Relaxed structures: Pm-3n Mo3Ga(100) on Fm-3m TaC(100)

2 cells of Mo3Ga(100) on 5 of TaC(100), with [01-1] along [01-3]; the film is strained by +0.9% and +0.9% in the plane and −0.3% along its normal. The learned potential PET-MAD placed the film on the substrate, for up to three pairs of terminations. DFT then relaxed up to 6 Å on each side of the interface, with the rest of the substrate held and the rest of the film rigid, and the same atoms of each slab alone.

The interface (30 C, 10 Ga, 30 Mo and 30 Ta atoms), relaxed in r2SCAN+rVV10:
100
Lattice="3.1504 6.3008 0 -6.3008 3.1504 0 0 0 38.4" pbc="T T F"
C -6.297 3.153 7.18
C -3.147 3.153 7.18
C 0.004 3.153 7.18
C -3.147 6.303 7.18
C 0.004 6.303 7.18
Ta -1.571 1.579 7.402
Ta -4.721 4.73 7.402
Ta -1.571 4.73 7.402
Ta 1.579 4.73 7.402
Ta -1.571 7.88 7.402
Ta 0 0 9.539
C -1.575 1.576 9.46
Ta -3.15 3.15 9.539
Ta 0 3.15 9.539
C -4.725 4.726 9.46
C -1.575 4.726 9.46
C 1.576 4.726 9.46
Ta -3.15 6.301 9.539
Ta 0 6.301 9.539
C -1.574 7.876 9.46
C 0 0 11.711
Ta -1.575 1.575 11.711
C -3.15 3.15 11.711
C 0 3.15 11.711
Ta -4.726 4.726 11.711
Ta -1.575 4.726 11.711
Ta 1.575 4.726 11.711
C -3.15 6.301 11.711
C 0 6.301 11.711
Ta -1.575 7.876 11.711
Ta 0 0 13.928
C -1.574 1.575 13.923
Ta -3.146 3.15 13.935
Ta 0.003 3.153 13.931
C -4.727 4.727 13.948
C -1.575 4.726 13.909
C 1.576 4.725 13.947
Ta -3.154 6.298 13.931
Ta -0.005 6.302 13.935
C -1.577 7.877 13.923
C 0.009 3.151 16.134
Ta -1.575 4.725 16.102
C -3.16 6.301 16.134
C 0 0 16.194
Ta -1.585 1.571 16.165
C -3.156 3.148 16.16
Ta -4.739 4.715 16.179
Ta 1.589 4.738 16.181
C 0.006 6.304 16.16
Ta -1.565 7.88 16.165
C -1.558 1.575 18.313
Ta -3.13 3.2 18.317
Ta -0.008 3.205 18.266
C -1.575 4.726 18.337
Ta -3.142 6.245 18.266
Ta -0.022 6.253 18.317
C -1.594 7.876 18.314
Ta 0.002 0.002 18.408
C -4.711 4.732 18.52
C 1.561 4.721 18.516
Mo -1.437 1.981 20.298
Mo -1.718 7.468 20.298
Mo 1.395 4.388 20.656
Mo -4.537 5.074 20.668
Ga -1.575 4.726 21.32
Ga -6.299 3.153 21.432
Mo -3.582 2.896 21.663
Mo 0.433 6.555 21.663
Mo -0.782 2.38 22.666
Mo -2.367 7.073 22.667
Ga 1.575 3.152 23.717
Mo -5.111 3.571 23.901
Mo -2.767 4.33 23.879
Mo -0.383 5.124 23.882
Mo 1.961 5.883 23.9
Ga -3.15 1.577 23.954
Mo -0.759 2.376 25.102
Mo -2.39 7.077 25.102
Ga 0 0.001 26.334
Mo -3.544 2.758 26.333
Mo 1.181 4.333 26.333
Ga -1.575 4.726 26.334
Mo -4.331 5.12 26.334
Mo 0.394 6.695 26.334
Mo -0.787 2.364 27.58
Mo -2.362 7.09 27.58
Ga -3.15 1.576 28.684
Ga 1.576 3.151 28.684
Mo -5.128 3.542 28.784
Mo -2.748 4.336 28.787
Mo -0.403 5.117 28.784
Mo 1.977 5.911 28.787
Mo -0.785 2.363 30.114
Mo -2.361 7.088 30.114
Mo -3.541 2.759 30.961
Mo 1.184 4.334 30.961
Mo -4.325 5.122 30.961
Mo 0.4 6.698 30.961
Ga -6.295 3.151 31.307
Ga -1.57 4.726 31.307

The strained slab of Pm-3n Mo3Ga(100) alone (10 Ga and 30 Mo atoms), relaxed in r2SCAN+rVV10:
40
Lattice="3.1504 6.3008 0 -6.3008 3.1504 0 0 0 24" pbc="T T F"
Mo -0.222 2.541 6.49
Mo -3.005 6.863 6.467
Ga -1.58 4.726 7.478
Ga -3.15 9.432 7.467
Mo -3.517 2.7 7.723
Mo 1.159 4.357 7.7
Mo -4.333 5.067 7.701
Mo 0.388 6.739 7.724
Mo -2.325 7.096 8.733
Mo -0.824 2.34 8.756
Mo -5.124 3.534 10.051
Mo -2.754 4.323 10.057
Mo -0.398 5.111 10.053
Mo 1.973 5.901 10.053
Ga -4.723 6.294 10.078
Ga -0.003 7.867 10.116
Mo -0.779 2.358 11.281
Mo -2.372 7.077 11.27
Mo -3.546 2.749 12.503
Mo 1.18 4.324 12.503
Ga -1.577 4.718 12.503
Mo -4.333 5.111 12.504
Mo 0.393 6.686 12.504
Ga -3.152 9.443 12.503
Mo -0.788 2.355 13.749
Mo -2.363 7.081 13.749
Ga -4.726 6.292 14.854
Ga -0.001 7.867 14.854
Mo -5.13 3.533 14.954
Mo -2.75 4.327 14.957
Mo -0.404 5.108 14.954
Mo 1.976 5.902 14.957
Mo -0.787 2.354 16.283
Mo -2.362 7.079 16.283
Mo -3.543 2.75 17.13
Mo 1.183 4.325 17.13
Mo -4.327 5.114 17.131
Mo 0.399 6.689 17.131
Ga -1.571 4.717 17.477
Ga -3.146 9.443 17.477

The interface (30 C, 10 Ga, 30 Mo and 30 Ta atoms), relaxed in r2SCAN+rVV10:
100
Lattice="3.1504 6.3008 0 -6.3008 3.1504 0 0 0 38.4" pbc="T T F"
C -6.297 3.153 7.08
C -3.147 3.153 7.08
C 0.004 3.153 7.08
C -3.147 6.303 7.08
C 0.004 6.303 7.08
Ta -1.571 1.579 7.302
Ta -4.721 4.73 7.302
Ta -1.571 4.73 7.302
Ta 1.579 4.73 7.302
Ta -1.571 7.88 7.302
Ta 0 0 9.439
C -1.575 1.576 9.36
Ta -3.15 3.15 9.439
Ta 0 3.15 9.439
C -4.725 4.726 9.36
C -1.575 4.726 9.36
C 1.576 4.726 9.36
Ta -3.15 6.301 9.439
Ta 0 6.301 9.439
C -1.574 7.876 9.36
C 0 0 11.611
Ta -1.575 1.575 11.611
C -3.15 3.15 11.611
C 0 3.15 11.611
Ta -4.726 4.726 11.611
Ta -1.575 4.726 11.611
Ta 1.575 4.726 11.611
C -3.15 6.301 11.611
C 0 6.301 11.611
Ta -1.575 7.876 11.611
C -1.578 1.575 13.836
Ta -6.299 3.149 13.832
Ta 0.002 3.15 13.835
Ta -3.153 3.152 13.843
C -4.726 4.724 13.829
C -1.576 4.726 13.819
C 1.575 4.729 13.822
Ta -3.151 6.303 13.832
Ta 0 6.303 13.836
C -1.574 7.878 13.839
C -0.003 3.152 16.02
Ta -4.755 4.731 16.049
Ta -1.584 4.737 16.012
Ta 1.613 4.715 16.032
Ta -1.582 1.57 16.093
C -6.297 3.152 16.078
C -3.158 3.151 16.072
C -3.148 6.307 16.052
C 0.003 6.308 16.054
Ta -1.567 7.889 16.108
Ta -0.012 3.201 18.135
Ta -3.174 3.24 18.236
Ta 0.047 6.216 18.206
Ta -3.161 6.264 18.199
C -1.586 1.593 18.313
C -1.569 4.733 18.26
Ta 3.136 6.277 18.262
C -1.526 7.86 18.324
C -4.756 4.745 18.378
C 1.592 4.716 18.364
Mo -1.77 1.824 20.405
Ga -1.422 4.716 20.426
Mo -1.113 7.646 20.415
Mo 0.758 2.571 20.644
Ga -6.146 3.163 20.887
Mo -3.478 6.858 20.853
Mo -3.692 3.885 21.615
Mo 0.862 5.527 21.6
Ga -3.001 1.559 22.935
Mo -1.036 3.551 22.927
Mo -1.817 5.896 22.952
Mo -0.257 1.212 23.084
Ga -4.606 6.28 23.093
Mo -2.591 8.248 23.11
Mo -3.781 3.912 24.15
Mo 0.949 5.535 24.147
Mo -1.813 1.971 25.436
Mo 0.549 2.758 25.436
Ga -6.144 3.152 25.436
Ga -1.418 4.727 25.436
Mo -3.388 6.696 25.436
Mo -1.026 7.483 25.436
Mo -3.781 3.941 26.628
Mo 0.944 5.516 26.628
Mo -0.234 1.179 27.9
Ga -2.99 1.578 27.857
Mo -1.025 3.552 27.902
Mo -1.809 5.904 27.9
Ga -4.566 6.304 27.857
Mo -2.6 8.277 27.902
Mo -3.779 3.941 29.141
Mo 0.946 5.516 29.141
Mo -1.828 1.969 30.268
Mo 0.569 2.768 30.269
Mo -3.404 6.695 30.268
Mo -1.006 7.494 30.269
Ga -6.141 3.155 30.414
Ga -1.416 4.73 30.414
Mo -3.765 3.914 31.42
Mo 0.961 5.489 31.42

The strained slab of Pm-3n Mo3Ga(100) alone (10 Ga and 30 Mo atoms), relaxed in r2SCAN+rVV10:
40
Lattice="3.1504 6.3008 0 -6.3008 3.1504 0 0 0 24" pbc="T T F"
Ga 0.192 0.409 6.545
Ga -1.383 5.135 6.545
Mo -1.739 2.39 6.798
Mo 0.549 3.154 6.798
Mo -3.314 7.115 6.798
Mo -1.026 7.88 6.798
Mo -3.746 4.348 7.669
Mo 0.98 5.923 7.669
Mo -0.194 1.574 9.063
Ga -2.957 1.985 9.113
Ga 1.769 3.56 9.113
Mo -0.994 3.971 9.063
Mo -1.77 6.299 9.063
Mo -2.569 8.697 9.063
Mo -3.744 4.347 10.22
Mo 0.981 5.922 10.22
Ga 0.194 0.41 11.497
Mo -1.776 2.379 11.498
Mo 0.586 3.167 11.497
Ga -1.381 5.136 11.497
Mo -3.351 7.105 11.498
Mo -0.989 7.892 11.497
Mo -3.745 4.35 12.69
Mo 0.981 5.925 12.69
Ga -2.954 1.987 13.918
Ga 1.772 3.562 13.918
Mo -0.197 1.587 13.961
Mo -0.988 3.96 13.963
Mo -1.773 6.313 13.961
Mo -2.563 8.686 13.963
Mo -3.743 4.349 15.203
Mo 0.983 5.925 15.203
Mo -1.792 2.378 16.33
Mo 0.606 3.177 16.33
Mo -3.367 7.103 16.33
Mo -0.97 7.902 16.33
Ga 0.196 0.413 16.476
Ga -1.379 5.139 16.476
Mo -3.728 4.322 17.482
Mo 0.997 5.898 17.482
